Relaxed structures from a DFT study of N on O's site next to S on O's site in SiO2 (P3221)

They can include metastable forms, forms that only their symmetry keeps from distorting, and reference structures, such as a clean host or a free molecule. Many lattices were held, and may come from another functional. Learned potentials proposed many of the starting structures, and made any amorphous part.

A supercell with the defect (1 N, 46 O, 1 S and 24 Si atoms, charge +1), relaxed in r2SCAN:
72
Lattice="0 -8.5203 -5.416 0 8.5203 -5.416 9.8384 0 -5.416" pbc="T T T"
Si 8.966 1.817 -14.134
O 7.932 0.66 -13.83
O 6.226 -1.22 -13.222
O 9.145 2.854 -12.939
Si 9.439 -4.27 -12.632
Si 7.066 -0.002 -12.612
O 8.596 -3.006 -12.084
O 6.056 1.096 -12.012
O 8.817 5.238 -11.889
O 8.137 -0.495 -11.504
O 5.788 3.686 -11.527
O 3.077 -0.654 -11.362
N 9.695 -5.302 -11.22
Si 8.643 -1.899 -10.891
Si 6.116 2.251 -10.873
Si 8.707 6.383 -10.75
Si 3.69 -2.01 -10.736
O 7.614 2.258 -10.301
S 8.256 -5.288 -10.235
O 2.512 2.592 -10.223
O 5.152 -1.677 -10.134
O 7.656 -2.355 -9.71
O 5.043 1.913 -9.72
O 7.599 5.973 -9.661
O 5.443 -6.651 -9.596
O 2.773 -2.594 -9.533
O 0.405 1.272 -9.52
Si 8.668 2.021 -9.116
Si 3.576 2.091 -9.085
Si 6.216 -2.173 -9.027
Si 6.148 6.246 -9.03
Si 1.335 -2.393 -8.826
O 3.14 0.67 -8.451
O 5.535 4.871 -8.459
O 5.769 -3.604 -8.428
O 8.335 0.662 -8.305
O 8.529 3.334 -8.173
O 0.918 -3.748 -7.998
O 3.901 -5.373 -7.867
O 3.612 3.189 -7.896
O 1.365 -1.166 -7.775
O 6.364 -1.088 -7.838
Si 4.832 -4.209 -7.254
Si 4.616 4.284 -7.275
Si 2.3 0.029 -7.226
Si 7.41 -0.05 -7.192
Si 0.067 4.235 -7.096
O 1.361 -7.361 -6.682
O 3.895 -3.059 -6.633
O 1.374 1.17 -6.552
O 6.508 1.097 -6.487
O 3.781 5.426 -6.517
O 5.606 3.586 -6.19
O 8.338 -0.741 -6.066
O 3.292 -0.552 -6.092
O 1.133 3.762 -5.98
Si 3.774 -1.954 -5.461
Si 6.248 2.305 -5.505
Si 1.098 -6.475 -5.371
Si 1.437 2.286 -5.378
O 0.286 -1.787 -4.852
O 5.202 -1.678 -4.774
O 2.923 2.337 -4.758
O 0.274 6.504 -4.565
O 2.739 -2.517 -4.349
O 0.338 1.903 -4.259
Si 1.298 -2.256 -3.678
Si 3.921 1.972 -3.549
O 0.768 -3.624 -2.977
O 3.44 0.593 -2.855
O 1.418 -1.103 -2.555
Si 2.347 -0.012 -1.818

A supercell with the defect (1 N, 46 O, 1 S and 24 Si atoms, charge +1), relaxed in HSE06:
72
Lattice="0 -8.5203 -5.416 0 8.5203 -5.416 9.8384 0 -5.416" pbc="T T T"
Si 8.966 1.824 -14.14
O 7.927 0.68 -13.825
O 6.244 -1.218 -13.228
O 9.164 2.86 -12.955
Si 9.443 -4.273 -12.629
Si 7.075 -0.001 -12.614
O 8.606 -3.013 -12.077
O 6.062 1.08 -12.001
O 8.83 5.22 -11.876
O 8.148 -0.501 -11.518
O 5.796 3.669 -11.538
O 3.072 -0.674 -11.373
N 9.677 -5.318 -11.225
Si 8.638 -1.901 -10.894
Si 6.107 2.239 -10.872
Si 3.683 -2.02 -10.731
Si 8.703 6.369 -10.75
O 7.593 2.247 -10.28
S 8.256 -5.291 -10.241
O 2.489 2.605 -10.209
O 5.129 -1.672 -10.11
O 7.634 -2.356 -9.732
O 5.017 1.912 -9.739
O 7.574 5.971 -9.685
O 2.753 -2.599 -9.541
O 0.392 1.266 -9.531
Si 8.665 2.027 -9.114
Si 3.562 2.1 -9.088
Si 6.211 -2.164 -9.025
Si 6.14 6.254 -9.033
Si 1.328 -2.397 -8.819
O 5.531 4.885 -8.455
O 5.78 -3.59 -8.413
O 3.127 0.685 -8.45
O 8.348 0.676 -8.289
O 8.539 3.346 -8.183
O 0.923 -3.746 -7.983
O 3.911 -5.358 -7.88
O 3.62 3.195 -7.903
O 1.371 -1.167 -7.778
O 6.381 -1.075 -7.849
Si 4.844 -4.209 -7.252
Si 4.626 4.281 -7.276
Si 7.428 -0.053 -7.19
Si 2.3 0.028 -7.229
Si 0.082 4.234 -7.096
O 1.376 -7.359 -6.674
O 3.913 -3.068 -6.618
O 6.533 1.079 -6.463
O 1.376 1.156 -6.541
O 3.799 5.408 -6.496
O 5.625 3.566 -6.216
O 8.354 -0.761 -6.08
O 3.3 -0.561 -6.112
O 1.147 3.749 -5.991
Si 3.77 -1.955 -5.462
Si 6.255 2.298 -5.507
Si 1.089 -6.475 -5.372
Si 1.435 2.278 -5.378
O 0.268 -1.784 -4.839
O 5.181 -1.664 -4.755
O 2.911 2.326 -4.746
O 0.252 6.492 -4.541
O 2.721 -2.512 -4.368
O 0.324 1.909 -4.271
O 5.436 1.88 -4.19
Si 1.294 -2.243 -3.679
Si 3.923 1.979 -3.548
O 0.774 -3.601 -2.965
O 3.456 0.609 -2.836
O 1.429 -1.08 -2.575
Si 2.356 -0.007 -1.818

A supercell with the defect (1 N, 46 O, 1 S and 24 Si atoms, charge +1), relaxed in PBEsol:
72
Lattice="0 -8.5203 -5.416 0 8.5203 -5.416 9.8384 0 -5.416" pbc="T T T"
Si 8.959 1.814 -14.133
O 7.92 0.644 -13.847
O 6.205 -1.237 -13.204
O 9.117 2.847 -12.919
Si 9.431 -4.275 -12.635
Si 7.054 -0.004 -12.611
O 8.579 -3.005 -12.089
O 6.031 1.102 -12.026
O 8.793 5.257 -11.91
O 8.134 -0.481 -11.493
O 5.785 3.706 -11.511
O 3.078 -0.628 -11.343
N 9.689 -5.299 -11.212
Si 8.65 -1.894 -10.889
Si 6.115 2.254 -10.873
Si 3.698 -1.999 -10.736
Si 8.71 6.392 -10.749
O 7.632 2.254 -10.327
S 8.267 -5.258 -10.223
O 5.176 -1.665 -10.152
O 2.522 2.604 -10.225
O 7.684 -2.361 -9.682
O 5.059 1.905 -9.698
O 5.459 -6.658 -9.586
O 7.623 5.962 -9.633
O 2.798 -2.599 -9.516
O 0.41 1.26 -9.516
Si 8.671 2.01 -9.12
Si 3.577 2.083 -9.077
Si 6.222 -2.178 -9.024
Si 6.151 6.237 -9.03
Si 1.342 -2.399 -8.828
O 3.139 0.645 -8.464
O 5.527 4.849 -8.48
O 5.771 -3.625 -8.445
O 8.34 0.632 -8.325
O 8.504 3.323 -8.167
O 0.919 -3.768 -8.011
O 3.884 -5.386 -7.852
O 3.602 3.169 -7.865
O 1.347 -1.178 -7.757
O 6.344 -1.099 -7.816
Si 4.825 -4.21 -7.256
Si 4.611 4.287 -7.271
Si 2.29 0.027 -7.223
Si 7.403 -0.047 -7.191
Si 0.051 4.238 -7.099
O 1.353 -7.346 -6.701
O 3.879 -3.046 -6.654
O 1.354 1.182 -6.569
O 6.503 1.129 -6.518
O 3.762 5.445 -6.537
O 5.614 3.627 -6.162
O 3.286 -0.533 -6.07
O 8.33 -0.714 -6.04
O 1.126 3.785 -5.971
Si 3.78 -1.95 -5.46
Si 6.264 2.325 -5.499
Si 1.1 -6.471 -5.37
Si 1.439 2.295 -5.382
O 0.311 -1.777 -4.874
O 5.228 -1.67 -4.794
O 2.941 2.35 -4.78
O 0.3 6.511 -4.59
O 2.762 -2.533 -4.331
O 0.357 1.898 -4.239
Si 1.304 -2.265 -3.679
Si 3.926 1.967 -3.555
O 0.755 -3.646 -3.002
O 3.44 0.572 -2.878
O 1.404 -1.119 -2.536
Si 2.344 -0.011 -1.82

A supercell with the defect (1 N, 46 O, 1 S and 24 Si atoms, charge +1), relaxed in RPBE:
72
Lattice="0 -8.5203 -5.416 0 8.5203 -5.416 9.8384 0 -5.416" pbc="T T T"
Si 8.961 1.803 -14.137
O 7.937 0.609 -13.862
O 6.196 -1.247 -13.189
O 9.079 2.846 -12.918
Si 9.431 -4.269 -12.638
Si 7.059 -0.01 -12.61
O 8.579 -2.99 -12.096
O 6.036 1.111 -12.037
O 8.769 5.287 -11.939
O 8.14 -0.468 -11.476
O 5.783 3.72 -11.496
O 3.091 -0.6 -11.335
N 9.71 -5.278 -11.204
Si 8.661 -1.889 -10.879
Si 6.132 2.259 -10.872
Si 8.707 6.414 -10.757
Si 3.705 -1.99 -10.748
O 7.66 2.277 -10.346
S 8.259 -5.279 -10.229
O 5.198 -1.671 -10.177
O 2.556 2.607 -10.237
O 7.707 -2.363 -9.656
O 5.096 1.883 -9.679
O 5.46 -6.672 -9.586
O 7.645 5.957 -9.619
O 2.811 -2.601 -9.521
O 0.432 1.263 -9.507
Si 8.673 2.004 -9.115
Si 3.601 2.07 -9.074
Si 6.224 -2.192 -9.025
Si 6.162 6.232 -9.028
Si 1.345 -2.394 -8.843
O 5.762 -3.646 -8.455
O 3.161 0.627 -8.46
O 5.539 4.832 -8.491
O 8.317 0.613 -8.341
O 8.489 3.314 -8.151
O 0.919 -3.776 -8.035
O 3.607 3.156 -7.854
O 3.867 -5.404 -7.832
O 1.341 -1.18 -7.755
O 6.31 -1.114 -7.805
Si 4.814 -4.216 -7.251
Si 4.61 4.294 -7.273
Si 2.292 0.025 -7.216
Si 7.366 -0.042 -7.197
Si 0.025 4.24 -7.102
O 1.344 -7.335 -6.71
O 3.86 -3.047 -6.652
O 6.442 1.148 -6.563
O 1.347 1.185 -6.569
O 3.742 5.466 -6.569
O 5.608 3.664 -6.132
O 8.297 -0.678 -6.021
O 3.287 -0.524 -6.05
O 1.087 3.793 -5.951
Si 3.786 -1.95 -5.45
Si 6.243 2.329 -5.51
Si 1.118 -6.461 -5.368
Si 1.432 2.299 -5.374
O 0.333 -1.768 -4.878
O 5.249 -1.665 -4.803
O 2.945 2.379 -4.79
O 0.316 6.537 -4.62
O 2.782 -2.539 -4.303
O 0.373 1.877 -4.21
Si 1.309 -2.274 -3.668
Si 3.917 1.963 -3.557
O 0.756 -3.669 -3.01
O 3.423 0.551 -2.907
O 1.381 -1.136 -2.505
Si 2.335 -0.012 -1.82
